Relaxed structures from a DFT study of a single Cu adatom on Ta(110) under 3% of biaxial compression

They can include metastable forms and reference structures, such as a clean host or a free molecule. Learned potentials proposed many of the starting structures, and made any amorphous part.

A clean slab (Ta64), relaxed in r2SCAN+rVV10 with the first 32 atoms held:
64
Lattice="11.0691 0 0 -3.6897 10.436 0 0 0 22.5" pbc="T T F"
Ta 0 0 2
Ta 2.767 0 2
Ta 5.535 0 2
Ta 8.302 0 2
Ta -0.922 2.609 2
Ta 1.845 2.609 2
Ta 4.612 2.609 2
Ta 7.379 2.609 2
Ta -1.845 5.218 2
Ta 0.922 5.218 2
Ta 3.69 5.218 2
Ta 6.457 5.218 2
Ta -2.767 7.827 2
Ta 0 7.827 2
Ta 2.767 7.827 2
Ta 5.535 7.827 2
Ta 0.922 1.304 4.329
Ta 3.69 1.304 4.329
Ta 6.457 1.304 4.329
Ta 9.224 1.304 4.329
Ta 0 3.913 4.329
Ta 2.767 3.913 4.329
Ta 5.535 3.913 4.329
Ta 8.302 3.913 4.329
Ta -0.922 6.522 4.329
Ta 1.845 6.522 4.329
Ta 4.612 6.522 4.329
Ta 7.379 6.522 4.329
Ta -1.845 9.132 4.329
Ta 0.922 9.132 4.329
Ta 3.69 9.132 4.329
Ta 6.457 9.132 4.329
Ta 0 0 6.704
Ta 2.767 0 6.704
Ta 5.535 0 6.704
Ta 8.302 0 6.704
Ta -0.922 2.609 6.704
Ta 1.845 2.609 6.704
Ta 4.612 2.609 6.704
Ta 7.379 2.609 6.704
Ta -1.845 5.218 6.704
Ta 0.922 5.218 6.704
Ta 3.69 5.218 6.704
Ta 6.457 5.218 6.704
Ta -2.767 7.827 6.704
Ta 0 7.827 6.704
Ta 2.767 7.827 6.704
Ta 5.535 7.827 6.704
Ta 0.922 1.304 9.063
Ta 3.69 1.304 9.063
Ta 6.457 1.304 9.063
Ta 9.224 1.304 9.063
Ta 0 3.913 9.063
Ta 2.767 3.913 9.063
Ta 5.535 3.913 9.063
Ta 8.302 3.913 9.063
Ta -0.922 6.522 9.063
Ta 1.845 6.522 9.063
Ta 4.612 6.522 9.063
Ta 7.379 6.522 9.063
Ta -1.845 9.132 9.063
Ta 0.922 9.132 9.063
Ta 3.69 9.132 9.063
Ta 6.457 9.132 9.063

A clean slab (Ta64), relaxed in PBEsol with the first 32 atoms held:
64
Lattice="11.0264 0 0 -3.6755 10.3958 0 0 0 22.4132" pbc="T T F"
Ta 0 0 1.992
Ta 2.757 0 1.992
Ta 5.513 0 1.992
Ta 8.27 0 1.992
Ta -0.919 2.599 1.992
Ta 1.838 2.599 1.992
Ta 4.594 2.599 1.992
Ta 7.351 2.599 1.992
Ta -1.838 5.198 1.992
Ta 0.919 5.198 1.992
Ta 3.675 5.198 1.992
Ta 6.432 5.198 1.992
Ta -2.757 7.797 1.992
Ta 0 7.797 1.992
Ta 2.757 7.797 1.992
Ta 5.513 7.797 1.992
Ta 0.919 1.3 4.313
Ta 3.675 1.3 4.313
Ta 6.432 1.3 4.313
Ta 9.189 1.3 4.313
Ta 0 3.898 4.313
Ta 2.757 3.898 4.313
Ta 5.513 3.898 4.313
Ta 8.27 3.898 4.313
Ta -0.919 6.497 4.313
Ta 1.838 6.497 4.313
Ta 4.594 6.497 4.313
Ta 7.351 6.497 4.313
Ta -1.838 9.096 4.313
Ta 0.919 9.096 4.313
Ta 3.676 9.096 4.313
Ta 6.432 9.096 4.313
Ta 0 0 6.682
Ta 2.757 0 6.682
Ta 5.513 0 6.682
Ta 8.27 0 6.682
Ta -0.919 2.599 6.682
Ta 1.838 2.599 6.682
Ta 4.594 2.599 6.682
Ta 7.351 2.599 6.682
Ta -1.838 5.198 6.682
Ta 0.919 5.198 6.682
Ta 3.675 5.198 6.682
Ta 6.432 5.198 6.682
Ta -2.757 7.797 6.682
Ta 0 7.797 6.682
Ta 2.757 7.797 6.682
Ta 5.513 7.797 6.682
Ta 0.919 1.3 9.019
Ta 3.675 1.3 9.019
Ta 6.432 1.3 9.019
Ta 9.189 1.3 9.019
Ta 0 3.898 9.019
Ta 2.757 3.898 9.019
Ta 5.513 3.898 9.019
Ta 8.27 3.898 9.019
Ta -0.919 6.497 9.019
Ta 1.838 6.497 9.019
Ta 4.594 6.497 9.019
Ta 7.351 6.497 9.019
Ta -1.838 9.096 9.019
Ta 0.919 9.096 9.019
Ta 3.676 9.096 9.019
Ta 6.432 9.096 9.019

A clean slab (Ta64), relaxed in RPBE with the first 32 atoms held:
64
Lattice="11.2203 0 0 -3.7401 10.5786 0 0 0 22.8073" pbc="T T F"
Ta 0 0 2.027
Ta 2.805 0 2.027
Ta 5.61 0 2.027
Ta 8.415 0 2.027
Ta -0.935 2.645 2.027
Ta 1.87 2.645 2.027
Ta 4.675 2.645 2.027
Ta 7.48 2.645 2.027
Ta -1.87 5.289 2.027
Ta 0.935 5.289 2.027
Ta 3.74 5.289 2.027
Ta 6.545 5.289 2.027
Ta -2.805 7.934 2.027
Ta 0 7.934 2.027
Ta 2.805 7.934 2.027
Ta 5.61 7.934 2.027
Ta 0.935 1.322 4.388
Ta 3.74 1.322 4.388
Ta 6.545 1.322 4.388
Ta 9.35 1.322 4.388
Ta 0 3.967 4.388
Ta 2.805 3.967 4.388
Ta 5.61 3.967 4.388
Ta 8.415 3.967 4.388
Ta -0.935 6.612 4.388
Ta 1.87 6.612 4.388
Ta 4.675 6.612 4.388
Ta 7.48 6.612 4.388
Ta -1.87 9.256 4.388
Ta 0.935 9.256 4.388
Ta 3.74 9.256 4.388
Ta 6.545 9.256 4.388
Ta 0 0 6.796
Ta 2.805 0 6.796
Ta 5.61 0 6.796
Ta 8.415 0 6.796
Ta -0.935 2.645 6.796
Ta 1.87 2.645 6.796
Ta 4.675 2.645 6.796
Ta 7.48 2.645 6.796
Ta -1.87 5.289 6.796
Ta 0.935 5.289 6.796
Ta 3.74 5.289 6.796
Ta 6.545 5.289 6.796
Ta -2.805 7.934 6.796
Ta 0 7.934 6.796
Ta 2.805 7.934 6.796
Ta 5.61 7.934 6.796
Ta 0.935 1.322 9.171
Ta 3.74 1.322 9.171
Ta 6.545 1.322 9.171
Ta 9.35 1.322 9.171
Ta 0 3.967 9.171
Ta 2.805 3.967 9.171
Ta 5.61 3.967 9.171
Ta 8.415 3.967 9.171
Ta -0.935 6.612 9.171
Ta 1.87 6.612 9.171
Ta 4.675 6.612 9.171
Ta 7.48 6.612 9.171
Ta -1.87 9.256 9.171
Ta 0.935 9.256 9.171
Ta 3.74 9.256 9.171
Ta 6.545 9.256 9.171
